Relaxed structures: Pm-3m RbAu(110) on C2/m Ga2O3(100)

3 cells of RbAu(110) on 4 of Ga2O3(100), with [1-10] along [001]; the film is strained by +1.5% and +0.2% in the plane and −0.1% along its normal. The learned potential PET-MAD placed the film on the substrate, for up to three pairs of terminations. DFT then relaxed up to 6 Å on each side of the interface, with the rest of the substrate held and the rest of the film rigid, and the same atoms of each slab alone.

The interface (24 Au, 64 Ga, 96 O and 24 Rb atoms), relaxed in r2SCAN+rVV10:
208
Lattice="0 5.807 0 -12.1587 0 0 0 0 57.6" pbc="T T F"
O -10.641 1.219 6.649
O -7.601 1.219 6.649
O -4.562 1.219 6.649
O -1.522 1.219 6.649
O -10.639 4.522 6.668
O -7.599 4.522 6.668
O -4.56 4.522 6.668
O -1.52 4.522 6.668
Ga -9.121 5.777 6.926
Ga -6.081 5.777 6.926
Ga -3.042 5.777 6.926
Ga -0.002 5.777 6.926
Ga -10.639 2.866 7.527
Ga -7.6 2.866 7.527
Ga -4.56 2.866 7.527
Ga -1.52 2.866 7.527
O -9.12 2.854 8.589
O -6.08 2.854 8.589
O -3.04 2.854 8.589
O 0 2.854 8.589
O -9.119 5.8 8.817
O -6.079 5.8 8.817
O -3.04 5.8 8.817
O 0 5.8 8.817
Ga -10.639 5.769 9.832
Ga -7.599 5.769 9.832
Ga -4.559 5.769 9.832
Ga -1.52 5.769 9.832
Ga -9.121 2.958 10.538
Ga -6.081 2.958 10.538
Ga -3.042 2.958 10.538
Ga -0.002 2.958 10.538
O -10.64 1.573 10.742
O -7.6 1.573 10.742
O -4.561 1.573 10.742
O -1.521 1.573 10.742
O -10.641 4.153 10.672
O -7.601 4.153 10.672
O -4.561 4.153 10.672
O -1.522 4.153 10.672
O -9.119 0.141 12.649
O -6.079 0.141 12.649
O -3.04 0.141 12.649
O 0 0.141 12.649
O -9.119 2.749 12.561
O -6.079 2.749 12.561
O -3.04 2.749 12.561
O 0 2.749 12.561
Ga -10.639 1.353 12.729
Ga -7.599 1.353 12.729
Ga -4.559 1.353 12.729
Ga -1.52 1.353 12.729
Ga -9.119 4.341 13.537
Ga -6.079 4.341 13.537
Ga -3.04 4.341 13.537
Ga 0 4.341 13.537
O -10.639 4.299 14.576
O -7.599 4.299 14.576
O -4.559 4.299 14.576
O -1.52 4.299 14.576
O -10.639 1.485 14.659
O -7.599 1.485 14.659
O -4.559 1.485 14.659
O -1.52 1.485 14.659
Ga -9.119 1.442 15.698
Ga -6.079 1.442 15.698
Ga -3.04 1.442 15.698
Ga 0 1.442 15.698
Ga -10.639 4.431 16.506
Ga -7.599 4.431 16.506
Ga -4.559 4.431 16.506
Ga -1.52 4.431 16.506
O -9.119 5.643 16.586
O -6.079 5.643 16.586
O -3.04 5.643 16.586
O 0 5.643 16.586
O -9.119 3.035 16.674
O -6.079 3.035 16.674
O -3.04 3.035 16.674
O 0 3.035 16.674
O -10.639 4.206 18.503
O -7.599 4.206 18.503
O -4.559 4.206 18.503
O -1.52 4.206 18.503
O -10.639 1.599 18.59
O -7.599 1.599 18.59
O -4.559 1.599 18.59
O -1.52 1.599 18.59
Ga -9.119 2.811 18.671
Ga -6.079 2.811 18.671
Ga -3.04 2.811 18.671
Ga 0 2.811 18.671
Ga -10.639 5.799 19.478
Ga -7.599 5.799 19.478
Ga -4.559 5.799 19.478
Ga -1.52 5.799 19.478
O -9.119 5.756 20.517
O -6.079 5.756 20.517
O -3.04 5.756 20.517
O 0 5.756 20.517
O -9.119 2.943 20.601
O -6.079 2.943 20.601
O -3.04 2.943 20.601
O 0 2.943 20.601
Ga -10.639 2.9 21.64
Ga -7.599 2.9 21.64
Ga -4.559 2.9 21.64
Ga -1.52 2.9 21.64
Ga -9.119 0.081 22.447
Ga -6.079 0.081 22.447
Ga -3.04 0.081 22.447
Ga 0 0.081 22.447
O -10.639 1.293 22.527
O -7.599 1.293 22.527
O -4.559 1.293 22.527
O -1.52 1.293 22.527
O -10.639 4.492 22.615
O -7.599 4.492 22.615
O -4.559 4.492 22.615
O -1.52 4.492 22.615
O -6.093 5.657 24.429
O -3.027 5.657 24.429
O -12.152 3.046 24.548
O -9.126 3.046 24.549
O -6.094 3.059 24.497
O -3.026 3.059 24.497
O -12.153 5.67 24.457
O -9.125 5.67 24.457
Ga -10.639 4.261 24.613
Ga -7.611 4.262 24.599
Ga -4.56 4.251 24.582
Ga -1.508 4.262 24.599
Ga -6.113 1.452 25.366
Ga -3.007 1.452 25.366
Ga -12.15 1.447 25.462
Ga -9.128 1.447 25.462
O -4.56 1.429 26.339
O -10.639 1.426 26.51
O -7.586 1.428 26.467
O -1.533 1.428 26.467
O -7.6 4.378 26.529
O -4.56 4.377 26.493
O -1.52 4.378 26.529
O -10.639 4.378 26.551
Ga -6.072 4.359 27.531
Ga -3.047 4.359 27.531
Ga -9.114 4.358 27.568
Ga -0.005 4.358 27.568
Ga -4.56 1.447 28.211
Ga -7.575 1.449 28.425
Ga -1.545 1.449 28.424
O -6.017 0.144 28.505
O -3.102 0.144 28.505
Ga -10.639 1.448 28.475
O -9.087 2.761 28.535
O -6.018 2.755 28.483
O -3.102 2.755 28.483
O -0.033 2.761 28.535
O -9.087 0.14 28.553
O -0.033 0.14 28.553
Rb -4.562 4.351 30.769
Rb -8.69 4.375 30.991
Rb -0.436 4.375 30.99
Au -10.642 1.49 31.117
Au -6.97 1.488 31.07
Au -2.154 1.487 31.07
Rb -4.563 1.378 33.749
Au -6.55 4.267 33.757
Au -2.576 4.267 33.757
Rb -8.632 1.376 33.935
Rb -0.494 1.376 33.935
Au -10.643 4.263 33.858
Au -10.642 1.396 36.673
Au -6.59 1.396 36.673
Au -2.537 1.396 36.673
Rb -8.616 4.3 36.673
Rb -4.563 4.3 36.673
Rb -0.51 4.3 36.673
Rb -8.616 1.396 39.531
Rb -4.563 1.396 39.531
Rb -0.51 1.396 39.531
Au -10.642 4.3 39.531
Au -6.59 4.3 39.531
Au -2.537 4.3 39.531
Au -10.642 1.396 42.389
Au -6.59 1.396 42.389
Au -2.537 1.396 42.389
Rb -8.616 4.3 42.389
Rb -4.563 4.3 42.389
Rb -0.51 4.3 42.389
Rb -8.616 1.396 45.248
Rb -4.563 1.396 45.248
Rb -0.51 1.396 45.248
Au -10.642 4.3 45.248
Au -6.59 4.3 45.248
Au -2.537 4.3 45.248
Au -10.645 1.401 48.12
Au -6.592 1.401 48.12
Au -2.539 1.401 48.12
Rb -8.619 4.303 48.052
Rb -4.566 4.303 48.052
Rb -0.513 4.303 48.052
Au -10.65 4.311 50.801
Au -6.597 4.311 50.801
Au -2.544 4.311 50.801
Rb -8.619 1.404 50.963
Rb -4.566 1.404 50.963
Rb -0.513 1.404 50.963

The strained slab of Pm-3m RbAu(110) alone (24 Au and 24 Rb atoms), relaxed in r2SCAN+rVV10:
48
Lattice="0 5.807 0 -12.1587 0 0 0 0 33.6" pbc="T T F"
Rb -8.624 4.323 6.797
Rb -4.571 4.323 6.797
Rb -0.518 4.323 6.797
Au -10.655 1.423 6.958
Au -6.602 1.423 6.958
Au -2.549 1.423 6.958
Au -10.651 4.316 9.64
Au -6.598 4.316 9.64
Au -2.545 4.316 9.64
Rb -8.623 1.413 9.707
Rb -4.57 1.413 9.707
Rb -0.517 1.413 9.707
Au -10.647 1.412 12.512
Au -6.594 1.412 12.512
Au -2.542 1.412 12.512
Rb -8.621 4.315 12.512
Rb -4.568 4.315 12.512
Rb -0.515 4.315 12.512
Rb -8.621 1.412 15.371
Rb -4.568 1.412 15.371
Rb -0.515 1.412 15.371
Au -10.647 4.315 15.371
Au -6.594 4.315 15.371
Au -2.542 4.315 15.371
Au -10.647 1.412 18.229
Au -6.594 1.412 18.229
Au -2.542 1.412 18.229
Rb -8.621 4.315 18.229
Rb -4.568 4.315 18.229
Rb -0.515 4.315 18.229
Rb -8.621 1.412 21.087
Rb -4.568 1.412 21.087
Rb -0.515 1.412 21.087
Au -10.647 4.315 21.087
Au -6.594 4.315 21.087
Au -2.542 4.315 21.087
Rb -8.624 4.318 23.892
Rb -4.571 4.318 23.892
Rb -0.518 4.318 23.892
Au -10.65 1.416 23.96
Au -6.597 1.416 23.96
Au -2.544 1.416 23.96
Au -10.655 4.326 26.641
Au -6.602 4.326 26.641
Au -2.549 4.326 26.641
Rb -8.624 1.419 26.803
Rb -4.571 1.419 26.803
Rb -0.518 1.419 26.803
